Relaxed structures from a DFT study of an O vacancy in a stack of amorphous HfO2 between Pt(111) electrodes

They can include metastable forms and reference structures, such as a clean host or a free molecule. Learned potentials proposed many of the starting structures, and made any amorphous part.

A periodic cell (Hf46O91Pt75), relaxed in r2SCAN:
212
Lattice="10.0476 0 0 0.3865 10.0402 0 -0.5314 -0.224 28.2501" pbc="T T T"
Pt 7.593 2.008 0.036
Pt 9.057 7.273 0.014
Pt 7.101 9.266 0.027
Pt 9.813 9.897 0.043
Pt 4.583 1.134 0.126
Pt 5.422 3.725 0.146
Pt 6.308 6.364 0.104
Pt 3.624 5.79 0.163
Pt 9.783 4.096 2.158
Pt 3.493 0.025 2.349
Pt 6.257 0.789 2.285
Pt 8.99 1.442 2.286
Pt 1.591 2.043 2.284
Pt 7.061 3.472 2.304
Pt 2.388 4.715 2.328
Pt 7.844 6.106 2.288
Pt 0.496 6.737 2.33
Pt 3.15 7.437 2.349
Pt 5.876 8.107 2.253
Pt 8.57 8.8 2.303
Pt 4.254 2.74 2.385
Pt 5.099 5.43 2.428
Pt 1.224 9.405 2.368
Pt 5.879 2.32 4.531
Pt 8.599 3.023 4.522
Pt 1.197 3.735 4.547
Pt 5.478 9.663 4.512
Pt 7.815 0.31 4.559
Pt 0.428 1.019 4.602
Pt 3.119 1.668 4.582
Pt 3.891 4.381 4.62
Pt 6.667 5.009 4.567
Pt 9.351 5.679 4.603
Pt 4.687 7.04 4.621
Pt 7.412 7.663 4.564
Pt 10.085 8.345 4.649
Pt 1.957 6.389 4.689
Pt 2.702 9.013 4.671
Pt 4.728 1.206 6.724
Pt 7.444 1.91 6.779
Pt 2.739 3.308 6.813
Pt 5.504 3.894 6.753
Pt 6.243 6.593 6.838
Pt 7.066 9.274 6.806
Pt 9.351 -0.052 6.931
Pt 1.976 0.614 6.864
Pt 0.047 2.651 6.861
Pt 8.186 4.627 6.853
Pt 3.526 5.975 6.919
Pt 8.952 7.316 6.908
Pt 4.316 8.62 6.852
Pt 0.803 5.303 7.01
Pt 1.549 7.981 7.084
Pt 4.337 2.773 8.967
Pt 3.605 0.224 9.093
Pt 6.267 0.822 9.084
Pt 1.634 2.277 9.119
Pt 7.053 3.45 9.109
Pt 5.185 5.447 9.069
Pt 8.926 1.542 9.242
Pt 2.355 4.952 9.183
Pt 7.789 6.274 9.177
Pt 3.171 7.661 9.221
Pt 5.898 8.23 9.156
Pt 9.671 4.228 9.293
Pt 1.23 9.719 9.333
Pt 0.38 6.984 9.384
Pt 8.542 8.936 9.398
O 5.266 4.763 11.111
O 2.771 5.045 11.2
O 3.226 7.838 11.312
O 0.943 0.18 11.433
O 9.279 4.291 11.352
Hf 3.833 3.177 11.508
O 9.978 6.84 11.528
Hf 4.876 6.759 11.59
Hf 7.181 4.134 11.813
Hf 8.974 0.868 11.851
O 3.715 1.045 11.952
Hf 1.37 8.229 12.037
Hf 7.938 8.017 12.1
O 5.85 8.427 12.114
O 7.153 0.044 12.217
Hf 0.965 4.96 12.221
O 7.012 6.148 12.322
O 7.96 2.437 12.585
O 5.44 2.943 12.727
O 2.158 3.171 12.665
O 9.632 9.026 12.974
Hf 5.263 0.253 13.103
Hf 2.063 1.189 13.337
O 0.099 1.708 13.32
O 1.811 6.557 13.313
O 4.653 6.452 13.581
O 2.193 9.104 13.704
O 7.212 4.278 14.04
O 0.056 4.518 14.013
O 7.766 7.755 14.161
O 3.95 1.584 14.372
Hf 8.816 2.851 14.436
O 4.651 9.137 14.511
Hf 6.522 6.154 14.591
Hf 3.232 7.538 14.583
O 6.385 0.946 14.752
Hf 5.549 2.907 14.827
Hf 9.347 8.881 15.127
O 8.889 0.978 15.412
O 1.816 1.244 15.389
O 5.005 4.61 15.627
O 0.279 7.213 15.552
Hf 0.761 5.375 15.76
O 2.679 5.839 15.822
Hf 3.66 0.292 16.119
O 5.386 7.047 16.132
O 7.308 2.943 16.162
O 9.805 3.433 16.225
O 7.715 6.022 16.31
O 3.096 8.406 16.442
O 7.954 8.939 16.562
O 4.893 1.933 16.669
Hf 7.001 0.887 16.814
O 0.477 9.412 16.791
Hf 0.414 1.436 16.889
Hf 4.194 5.696 17.209
Hf 8.232 4.439 17.421
O 5.703 9.583 17.459
Hf 6.724 7.691 17.599
O 2.108 0.504 17.745
O 0.231 5.291 17.773
Hf 1.736 8.428 17.942
O 8.715 1.313 17.971
O 6.052 4.451 18.11
O 3.236 4.071 18.165
Hf 4.821 2.832 18.48
O 0.956 2.722 18.636
O 2.515 6.509 18.583
O 5.08 6.874 18.74
O 6.537 1.665 18.866
O 7.765 6.269 18.918
O 4.066 1.176 19.334
O 8.373 3.839 19.311
Hf 1.464 4.633 19.333
O 7.356 8.692 19.415
O 0.276 8.022 19.519
Hf 2.108 1.313 19.663
O 2.738 8.925 19.652
Hf 8.57 1.899 19.925
Hf 5.713 0.142 20.077
O 0.208 0.62 20.066
Hf 6.548 4.827 20.125
Hf 3.734 7.157 20.278
O 4.89 3.656 20.356
Hf 8.624 7.443 20.389
O 2.22 2.979 20.911
O 0.247 5.245 21.041
O 2.705 5.472 20.977
O 7.404 0.784 21.126
O 5.048 8.632 21.199
Hf 1.209 9.029 21.169
O 5.152 5.964 21.325
O 7.242 3.317 21.357
O 7.703 5.908 21.538
O 2.344 0.463 21.617
O 4.981 1.159 21.719
O 9.702 2.64 21.704
Hf 3.762 3.913 22.067
O -0.051 7.688 22.082
O 2.597 7.769 22.054
O 7.715 8.423 22.172
Hf 8.808 4.314 22.32
Hf 6.19 7.221 22.495
Hf 1.363 6.205 22.613
O 0.091 0.052 22.741
Hf 1.161 1.769 22.712
Hf 6.595 1.861 22.78
Hf 3.882 -0.101 22.935
O 5.415 3.594 23.246
O 2.907 2.555 23.401
O 2.69 5.031 23.657
O 9.79 5.388 23.709
O 5.13 8.318 23.823
Hf 9.15 8.889 23.756
O 7.913 3.248 23.902
O 7.806 0.664 23.954
O 5.153 0.936 24.132
O 6.24 6.04 24.095
O 2.403 0.049 24.314
O 0.597 2.54 24.561
O 0.852 7.586 24.563
O 8.141 7.622 24.995
Hf 6.203 4.268 25.096
Hf 2.36 3.613 25.173
Hf 8.881 1.8 25.345
O -0.324 -0.056 25.392
Hf 5.759 7.588 25.617
O 4.357 3.244 25.679
Hf 9.485 6.164 25.651
Hf 1.9 8.959 25.666
O 6.893 2.269 26.029
O 8.04 4.779 26.004
O 1.093 4.982 26.017
Hf 5.18 1.283 26.07
O 3.783 8.116 26.12
O 6.339 9.425 26.254
O 5.456 5.743 26.381
Pt -0.361 2.237 27.956
Pt 2.249 2.857 28.021
Pt 1.47 0.248 28.123
Pt 7.962 4.415 28.123
Pt 0.569 4.925 28.11
Pt 1.08 7.642 28.136
Pt 3.761 8.24 28.229

A periodic cell (Hf46O91Pt75), relaxed in r2SCAN:
212
Lattice="10.0476 0 0 0.3865 10.0402 0 -0.5314 -0.224 28.2501" pbc="T T T"
Pt 7.496 1.999 0.042
Pt 7.054 9.29 0.005
Pt 4.538 1.187 0.098
Pt 6.262 6.414 0.078
Pt 5.376 3.782 0.157
Pt 3.573 5.846 0.176
Pt 9.766 4.146 2.183
Pt 5.836 8.148 2.232
Pt 3.456 0.078 2.328
Pt 6.215 0.825 2.275
Pt 8.952 1.476 2.281
Pt 1.558 2.093 2.294
Pt 7.044 3.517 2.294
Pt 7.813 6.157 2.272
Pt 0.46 6.795 2.338
Pt 3.114 7.495 2.349
Pt 8.532 8.844 2.279
Pt 4.232 2.782 2.39
Pt 2.369 4.772 2.368
Pt 5.071 5.475 2.426
Pt 1.184 9.464 2.353
Pt 7.794 0.35 4.544
Pt 5.868 2.362 4.52
Pt 8.583 3.07 4.522
Pt 5.455 9.705 4.494
Pt 0.41 1.069 4.593
Pt 3.104 1.712 4.581
Pt 1.18 3.786 4.578
Pt 3.881 4.423 4.634
Pt 6.65 5.05 4.556
Pt 9.329 5.727 4.603
Pt 4.667 7.082 4.611
Pt 7.386 7.704 4.55
Pt 10.064 8.393 4.636
Pt 1.94 6.44 4.703
Pt 2.685 9.062 4.662
Pt 4.723 1.237 6.715
Pt 7.438 1.938 6.769
Pt 2.735 3.338 6.823
Pt 5.501 3.921 6.751
Pt 6.237 6.621 6.829
Pt 4.313 8.653 6.839
Pt 7.06 9.305 6.788
Pt 9.343 -0.021 6.914
Pt 1.97 0.645 6.855
Pt 0.038 2.683 6.87
Pt 8.179 4.658 6.851
Pt 3.523 6.01 6.923
Pt 8.943 7.349 6.899
Pt 0.797 5.339 7.02
Pt 1.543 8.02 7.082
Pt 4.343 2.782 8.968
Pt 3.614 0.229 9.085
Pt 6.275 0.831 9.075
Pt 1.641 2.278 9.116
Pt 7.06 3.458 9.102
Pt 5.196 5.457 9.069
Pt 5.909 8.241 9.143
Pt 8.933 1.544 9.235
Pt 2.371 4.951 9.185
Pt 7.798 6.284 9.168
Pt 3.188 7.658 9.211
Pt 9.679 4.23 9.295
Pt 1.245 9.712 9.325
Pt 0.39 6.978 9.379
Pt 8.553 8.942 9.382
O 5.29 4.762 11.115
O 2.791 5.039 11.197
O 9.298 4.296 11.35
O 3.255 7.84 11.295
O 0.965 0.177 11.416
Hf 3.861 3.173 11.516
O 10 6.842 11.517
Hf 4.902 6.758 11.601
Hf 7.205 4.129 11.825
Hf 9.001 0.861 11.851
O 3.738 1.045 11.962
Hf 1.398 8.225 12.029
Hf 7.963 8.013 12.11
O 5.874 8.429 12.12
O 7.179 0.039 12.214
Hf 0.987 4.959 12.227
O 7.035 6.144 12.32
O 7.998 2.432 12.58
O 5.471 2.933 12.731
O 2.182 3.168 12.665
O 9.661 9.022 12.968
Hf 5.29 0.255 13.114
Hf 2.092 1.186 13.342
O 0.131 1.694 13.322
O 1.844 6.56 13.295
O 4.681 6.464 13.587
O 2.219 9.105 13.692
O 7.248 4.265 14.034
O 0.089 4.51 14.015
O 7.804 7.744 14.157
O 3.965 1.612 14.388
Hf 8.848 2.835 14.446
O 4.665 9.166 14.529
Hf 6.558 6.142 14.606
Hf 3.258 7.547 14.586
O 6.415 0.944 14.746
Hf 5.585 2.9 14.838
Hf 9.377 8.873 15.13
O 8.922 0.96 15.413
O 1.841 1.215 15.405
O 0.319 7.202 15.53
O 5.07 4.625 15.613
Hf 0.798 5.366 15.767
O 2.721 5.846 15.808
Hf 3.635 0.329 16.133
O 5.449 7.064 16.126
O 7.34 2.931 16.157
O 9.844 3.403 16.218
O 7.766 5.988 16.313
O 3.134 8.415 16.447
O 7.961 8.927 16.538
O 4.938 1.901 16.691
Hf 7.021 0.876 16.83
O 0.492 9.385 16.811
Hf 0.425 1.412 16.925
Hf 4.248 5.699 17.195
Hf 8.276 4.401 17.439
Hf 6.797 7.651 17.623
O 5.802 9.565 17.635
O 2.13 0.499 17.765
O 0.263 5.263 17.757
O 8.71 1.302 17.966
Hf 1.782 8.432 17.952
O 3.286 4.075 18.086
O 6.087 4.415 18.139
Hf 4.814 2.813 18.529
O 0.945 2.698 18.628
O 2.574 6.495 18.563
O 5.118 6.896 18.701
O 6.561 1.664 18.883
O 7.813 6.181 18.927
O 4.057 1.137 19.314
O 8.439 3.758 19.326
Hf 1.551 4.597 19.309
O 7.453 8.606 19.439
O 0.336 7.904 19.507
Hf 2.1 1.335 19.728
O 2.794 8.904 19.666
O 0.212 0.507 19.913
Hf 5.741 0.07 19.954
Hf 8.627 1.811 19.962
Hf 6.667 4.706 20.162
Hf 3.8 7.144 20.243
O 5.013 3.57 20.413
Hf 8.686 7.328 20.401
O 2.46 3.103 20.606
O 0.323 5.138 21.04
O 2.75 5.513 20.994
O 7.405 0.698 21.11
Hf 1.212 8.985 21.109
O 5.106 8.565 21.156
O 5.226 5.915 21.253
O 7.393 3.191 21.396
O 7.791 5.789 21.576
O 2.227 0.523 21.684
O 4.982 1.038 21.662
O -0.124 2.472 21.858
Hf 3.747 3.888 22.034
O 0.003 7.589 22.063
O 2.649 7.814 22.081
O 7.765 8.329 22.183
Hf 8.976 4.146 22.354
O -0.131 -0.056 22.534
Hf 6.24 7.121 22.472
Hf 1.416 6.185 22.551
Hf 6.563 1.766 22.755
Hf 4.249 9.803 22.787
O 5.4 3.494 23.221
Hf 1.049 1.385 23.291
O 2.67 2.667 23.329
O 2.796 5.141 23.669
O -0.175 5.358 23.718
Hf 9.1 8.863 23.738
O 5.146 8.241 23.769
O 7.907 3.197 23.926
O 7.714 0.615 24.037
O 5.012 0.871 24.068
O 6.24 5.965 24.073
O 2.387 0.01 24.26
O 0.705 7.679 24.667
O 0.521 2.734 24.767
O 8.043 7.609 25.009
O -0.101 0.238 25.06
Hf 2.321 3.783 25.127
Hf 6.145 4.226 25.082
Hf 8.762 1.906 25.413
O 4.254 3.244 25.637
Hf 9.431 6.142 25.635
Hf 5.775 7.572 25.573
Hf 1.887 8.955 25.726
Hf 5.048 1.256 25.989
O 6.742 2.268 26.006
O 8.02 4.696 26.002
O 1.111 5.132 26.08
O 3.753 8.139 26.077
O 6.266 9.431 26.236
O 5.428 5.741 26.354
Pt 9.608 2.276 28.004
Pt 1.415 0.31 28.089
Pt 2.185 2.925 28.125
Pt 7.879 4.424 28.14
Pt 0.492 5.001 28.16
Pt 8.489 7.074 28.236
Pt 1.042 7.712 28.155
Pt 3.728 8.288 28.204
Pt 9.22 9.709 28.242

A periodic cell (Hf46O91Pt75), relaxed in r2SCAN:
212
Lattice="10.0476 0 0 0.3865 10.0402 0 -0.5314 -0.224 28.2501" pbc="T T T"
Pt 4.428 1.28 0.036
Pt 7.378 2.097 0.037
Pt 0.815 5.361 0.021
Pt 8.926 7.38 0.043
Pt 6.966 9.377 0.015
Pt 9.663 10.021 0.044
Pt 5.222 3.873 0.097
Pt 3.38 5.921 0.104
Pt 6.138 6.499 0.06
Pt 6.132 0.896 2.247
Pt 5.769 8.201 2.205
Pt 3.401 0.144 2.296
Pt 8.868 1.543 2.305
Pt 1.492 2.178 2.335
Pt 4.156 2.852 2.348
Pt 6.942 3.586 2.272
Pt 9.66 4.194 2.322
Pt 7.732 6.219 2.289
Pt 3.048 7.554 2.325
Pt 8.461 8.91 2.313
Pt 2.287 4.838 2.388
Pt 4.972 5.534 2.373
Pt 0.383 6.87 2.409
Pt 1.122 9.534 2.366
Pt 7.721 0.39 4.548
Pt 5.803 2.398 4.502
Pt 6.59 5.09 4.542
Pt 5.4 9.74 4.464
Pt 0.352 1.116 4.624
Pt 3.064 1.754 4.563
Pt 8.499 3.097 4.57
Pt 1.128 3.826 4.624
Pt 3.847 4.458 4.627
Pt 9.268 5.778 4.649
Pt 4.619 7.113 4.582
Pt 7.331 7.744 4.557
Pt 2.645 9.105 4.641
Pt 1.896 6.484 4.721
Pt 10.018 8.456 4.666
Pt 4.684 1.248 6.701
Pt 5.466 3.935 6.743
Pt 1.939 0.658 6.849
Pt 7.398 1.952 6.775
Pt 2.704 3.349 6.82
Pt 6.197 6.631 6.823
Pt 4.277 8.666 6.814
Pt 7.014 9.318 6.784
Pt 9.305 -0.006 6.926
Pt 0.003 2.702 6.904
Pt 8.139 4.676 6.87
Pt 3.494 6.023 6.916
Pt 8.904 7.365 6.919
Pt 0.767 5.358 7.04
Pt 1.516 8.039 7.084
Pt 4.321 2.773 8.961
Pt 3.595 0.214 9.072
Pt 6.26 0.826 9.075
Pt 1.624 2.253 9.117
Pt 7.038 3.446 9.107
Pt 5.185 5.445 9.075
Pt 5.892 8.236 9.123
Pt 8.917 1.522 9.242
Pt 2.367 4.923 9.181
Pt 7.777 6.271 9.18
Pt 3.179 7.631 9.195
Pt 9.658 4.199 9.305
Pt 1.239 9.675 9.332
Pt 0.374 6.94 9.384
Pt 8.538 8.922 9.36
O 5.303 4.726 11.13
O 2.802 4.983 11.18
O 9.307 4.272 11.349
O 3.272 7.797 11.268
O 0.988 0.13 11.408
Hf 3.89 3.127 11.526
O 10.013 6.814 11.514
Hf 4.921 6.723 11.624
Hf 9.031 0.814 11.859
Hf 7.22 4.09 11.854
O 3.763 1.007 11.959
Hf 1.426 8.178 12.045
Hf 7.989 7.967 12.135
O 5.896 8.399 12.088
O 7.207 -0.004 12.188
Hf 1.007 4.915 12.226
O 7.052 6.106 12.322
O 8.044 2.391 12.579
O 5.513 2.874 12.73
O 2.207 3.125 12.661
O 9.689 8.98 12.972
Hf 5.327 0.218 13.12
Hf 2.124 1.145 13.344
O 0.164 1.628 13.334
O 1.888 6.508 13.275
O 4.706 6.46 13.598
O 2.254 9.067 13.69
O 7.287 4.222 14.038
O 0.126 4.443 14.002
O 7.798 7.73 14.154
O 3.99 1.587 14.383
Hf 8.883 2.772 14.461
O 4.7 9.141 14.534
Hf 6.569 6.103 14.644
Hf 3.288 7.517 14.62
O 6.464 0.892 14.73
Hf 5.636 2.844 14.848
Hf 9.412 8.818 15.151
O 8.959 0.901 15.437
O 1.867 1.175 15.42
O 0.352 7.13 15.436
O 5.112 4.588 15.562
Hf 0.877 5.316 15.737
O 2.789 5.819 15.802
Hf 3.615 0.32 16.115
O 7.392 2.867 16.159
O -0.142 3.333 16.209
O 5.481 7.017 16.192
O 7.798 5.973 16.283
O 3.184 8.428 16.45
O 8.004 8.855 16.565
O 4.991 1.801 16.693
O 0.575 9.305 16.788
Hf 7.06 0.803 16.865
Hf 0.436 1.358 16.965
Hf 4.318 5.597 17.232
Hf 8.345 4.385 17.389
O 0.306 5.245 17.688
Hf 6.875 7.575 17.699
O 2.147 0.482 17.823
O 5.922 9.47 17.791
O 8.753 1.122 18.008
O 3.297 3.968 18.025
Hf 1.866 8.421 18.004
O 6.045 4.38 18.071
Hf 4.832 2.734 18.539
O 2.671 6.474 18.516
O 0.865 2.657 18.703
O 5.218 6.736 18.806
O 6.588 1.593 18.876
O 7.922 6.071 18.867
O 8.296 3.611 19.177
Hf 1.54 4.641 19.334
O 4.077 1.084 19.365
O 0.435 7.92 19.471
O 7.52 8.41 19.587
Hf 2.124 1.372 19.787
O 2.88 8.833 19.763
Hf 5.84 -0.025 19.953
O 0.284 0.467 20.027
Hf 8.702 1.778 19.968
Hf 6.699 4.682 20.098
Hf 3.861 7.072 20.276
O 5.073 3.541 20.392
Hf 8.933 7.101 20.412
O 2.494 3.18 20.579
O 0.002 5.094 20.624
O 2.631 5.617 20.991
O 7.489 0.674 21.121
O 5.188 8.501 21.185
Hf 1.329 8.93 21.188
O 7.506 3.211 21.372
O 5.178 5.835 21.384
O 7.737 5.782 21.559
O 2.284 0.595 21.746
O 5.073 0.95 21.661
O -0.055 2.505 21.912
Hf 3.783 4.058 21.97
O 0.323 7.37 21.991
Hf 9.076 4.249 22.294
O 7.999 8.249 22.339
Hf 6.335 7.154 22.431
O 2.831 8.019 22.42
O -0.005 -0.133 22.658
Hf 6.593 1.828 22.706
Hf 4.289 9.797 22.81
O 5.458 3.545 23.186
Hf 1.095 1.483 23.323
O 2.682 2.831 23.306
Hf 1.628 6.577 23.371
O 3.163 5.251 23.611
O 9.795 5.527 23.693
O 5.35 8.33 23.8
O 7.929 3.317 23.911
Hf 9.081 9.038 23.87
O 7.759 0.761 24.073
O 5.063 0.959 24.057
O 6.415 6.063 24.092
O 2.502 0.218 24.369
O 0.792 7.95 24.7
O 0.589 2.941 24.78
Hf 6.221 4.282 25.003
O -0.033 0.479 25.126
Hf 2.456 3.908 25.07
O 8.199 7.665 25.231
Hf 8.821 2.152 25.432
O 1.493 5.636 25.427
O 4.369 3.342 25.646
Hf 5.932 7.627 25.579
Hf 9.523 6.124 25.707
Hf 1.98 9.213 25.823
Hf 5.077 1.327 25.957
O 8.142 4.643 26.039
O 6.786 2.337 26.057
O 3.787 8.249 26.068
O 6.315 9.516 26.249
O 5.505 5.807 26.331
Pt 2.056 3.095 28.032
Pt 9.516 2.404 28.1
Pt 1.306 0.43 28.188
Pt 7.745 4.505 28.206
Pt 0.952 7.779 28.152
Pt 3.654 8.351 28.169

A periodic cell (Hf46O91Pt75), relaxed in HSE06:
212
Lattice="10.0476 0 0 0.3865 10.0402 0 -0.5314 -0.224 28.2501" pbc="T T T"
Pt 1.805 0.636 0.006
Pt 4.398 1.277 0.023
Pt 7.349 2.14 0.001
Pt 0.822 5.373 0.046
Pt 3.354 5.915 0.135
Pt 6.104 6.482 0.068
Pt 8.923 7.374 0.113
Pt 9.645 9.983 0.098
Pt 5.184 3.873 0.162
Pt 6.109 0.916 2.199
Pt 5.789 8.208 2.178
Pt 3.376 0.138 2.311
Pt 8.815 1.552 2.266
Pt 6.892 3.574 2.288
Pt 9.638 4.204 2.343
Pt 7.705 6.184 2.322
Pt 8.434 8.902 2.337
Pt 1.403 2.159 2.353
Pt 4.073 2.822 2.356
Pt 2.294 4.857 2.419
Pt 4.96 5.536 2.404
Pt 3.066 7.577 2.374
Pt 1.087 9.493 2.437
Pt 0.367 6.851 2.484
Pt 5.379 9.724 4.42
Pt 7.686 0.396 4.518
Pt 5.74 2.346 4.484
Pt 8.475 3.095 4.543
Pt 0.303 1.162 4.612
Pt 3.007 1.773 4.562
Pt 1.138 3.879 4.619
Pt 3.873 4.479 4.643
Pt 6.613 5.045 4.559
Pt 4.659 7.123 4.567
Pt 7.351 7.718 4.571
Pt 9.276 5.762 4.707
Pt 9.986 8.458 4.729
Pt 2.598 9.117 4.7
Pt 1.91 6.509 4.765
Pt 4.675 1.238 6.66
Pt 7.419 1.979 6.727
Pt 5.488 3.923 6.72
Pt 7.025 9.317 6.736
Pt 2.704 3.414 6.808
Pt 6.213 6.599 6.808
Pt 4.27 8.655 6.78
Pt 9.305 0.041 6.897
Pt 1.918 0.696 6.859
Pt 0 2.777 6.873
Pt 8.174 4.727 6.902
Pt 3.498 6.056 6.94
Pt 8.924 7.403 6.96
Pt 0.8 5.403 7.109
Pt 1.509 8.07 7.16
Pt 4.33 2.793 8.906
Pt 3.659 0.244 9.019
Pt 6.297 0.865 9.026
Pt 7.07 3.472 9.041
Pt 5.911 8.282 9.046
Pt 1.639 2.316 9.057
Pt 5.242 5.463 9.055
Pt 8.94 1.561 9.187
Pt 7.809 6.373 9.201
Pt 3.21 7.657 9.232
Pt 9.652 4.273 9.338
Pt 2.338 4.992 9.264
Pt 1.296 9.734 9.344
Pt 8.566 8.987 9.351
Pt 0.412 7.033 9.45
O 5.355 4.719 11.03
O 2.902 5.039 11.229
O 3.305 7.841 11.26
O 0.985 0.149 11.369
O 9.318 4.274 11.351
Hf 3.915 3.133 11.467
O 10.02 6.814 11.492
Hf 4.898 6.676 11.631
Hf 9.011 0.797 11.816
Hf 7.238 4.085 11.833
O 3.791 1.017 11.932
Hf 1.432 8.188 12.009
Hf 7.981 7.942 12.11
O 5.898 8.359 12.051
O 7.201 -0.038 12.177
Hf 1.045 4.907 12.198
O 7.028 6.083 12.338
O 8.024 2.366 12.55
O 2.193 3.104 12.553
O 5.499 2.952 12.716
O 9.694 8.974 12.936
Hf 5.319 0.17 13.091
O 1.892 6.525 13.234
Hf 2.12 1.153 13.279
O 0.153 1.616 13.288
O 4.703 6.454 13.608
O 2.258 9.083 13.649
O 7.323 4.198 14.019
O 0.178 4.427 13.982
O 7.823 7.707 14.132
O 3.982 1.586 14.342
Hf 8.902 2.757 14.425
O 4.689 9.123 14.502
Hf 6.595 6.077 14.639
Hf 3.257 7.507 14.588
O 6.444 0.869 14.702
Hf 5.646 2.821 14.817
Hf 9.425 8.805 15.125
O 8.958 0.885 15.416
O 1.847 1.196 15.371
O 0.413 7.145 15.413
O 5.14 4.572 15.544
Hf 0.872 5.314 15.732
O 2.796 5.799 15.784
Hf 3.571 0.336 16.042
O 7.384 2.827 16.132
O -0.154 3.32 16.187
O 7.869 5.91 16.229
O 5.544 6.988 16.23
O 3.199 8.436 16.407
O 8.022 8.832 16.547
O 4.985 1.745 16.678
O 0.588 9.303 16.774
Hf 7.071 0.778 16.853
Hf 0.435 1.343 16.944
Hf 4.346 5.573 17.216
Hf 8.333 4.332 17.373
O 0.334 5.212 17.684
Hf 6.906 7.567 17.717
O 2.166 0.48 17.789
O 6.012 9.429 17.875
O 8.758 1.136 17.994
O 3.325 3.955 18.026
Hf 1.903 8.424 17.98
O 6.063 4.337 18.05
Hf 4.855 2.687 18.533
O 2.728 6.499 18.467
O 0.897 2.626 18.677
O 7.952 6.029 18.8
O 5.274 6.655 18.843
O 6.602 1.571 18.877
O 8.287 3.613 19.193
Hf 1.58 4.585 19.298
O 4.099 1.051 19.373
O 0.475 7.919 19.429
O 7.551 8.33 19.672
Hf 2.14 1.328 19.779
O 2.873 8.834 19.764
Hf 5.877 -0.058 19.987
O 0.276 0.476 20.041
Hf 8.693 1.787 19.965
Hf 6.66 4.716 20.081
Hf 9.027 6.978 20.307
Hf 3.871 7.06 20.264
O 5.067 3.538 20.369
O 2.494 3.131 20.573
O 0.019 5.059 20.604
O 2.67 5.567 20.895
O 7.492 0.698 21.131
O 5.183 8.491 21.199
Hf 1.299 8.926 21.194
O 7.473 3.25 21.39
O 5.177 5.824 21.4
O 7.751 5.831 21.53
O 5.078 0.929 21.68
O 2.263 0.572 21.759
O -0.098 2.507 21.947
Hf 3.774 4.048 21.949
O 0.285 7.348 21.955
Hf 9.044 4.257 22.303
Hf 6.349 7.173 22.448
O 2.787 7.993 22.397
O 7.913 8.353 22.574
O -0.018 -0.171 22.709
Hf 6.579 1.841 22.719
Hf 4.277 9.785 22.826
O 5.432 3.543 23.197
Hf 1.073 1.469 23.328
O 2.664 2.818 23.293
Hf 1.568 6.603 23.399
O 3.08 5.247 23.559
O 9.762 5.542 23.711
O 5.262 8.278 23.82
O 7.899 3.364 23.938
Hf 9.059 9.093 23.999
O 7.773 0.849 24.129
O 5.069 0.935 24.069
O 6.425 6.071 24.114
O 2.489 0.214 24.388
O 0.585 2.95 24.781
O 0.784 7.964 24.753
Hf 2.445 3.914 25.031
Hf 6.202 4.294 25.019
O -0.033 0.511 25.177
O 8.205 7.654 25.334
O 1.476 5.634 25.428
Hf 8.813 2.205 25.462
O 4.338 3.338 25.632
Hf 5.918 7.626 25.594
Hf 9.511 6.109 25.744
Hf 1.973 9.242 25.868
Hf 5.057 1.331 25.968
O 6.765 2.356 26.118
O 8.137 4.615 26.094
O 3.764 8.262 26.119
O 6.318 9.521 26.249
O 5.507 5.808 26.356
Pt 9.492 2.383 28.132
Pt 2.02 3.083 28.142
Pt 7.772 4.533 28.211
Pt 0.957 7.773 28.23
Pt 3.669 8.354 28.173
Pt 6.392 9.143 28.237
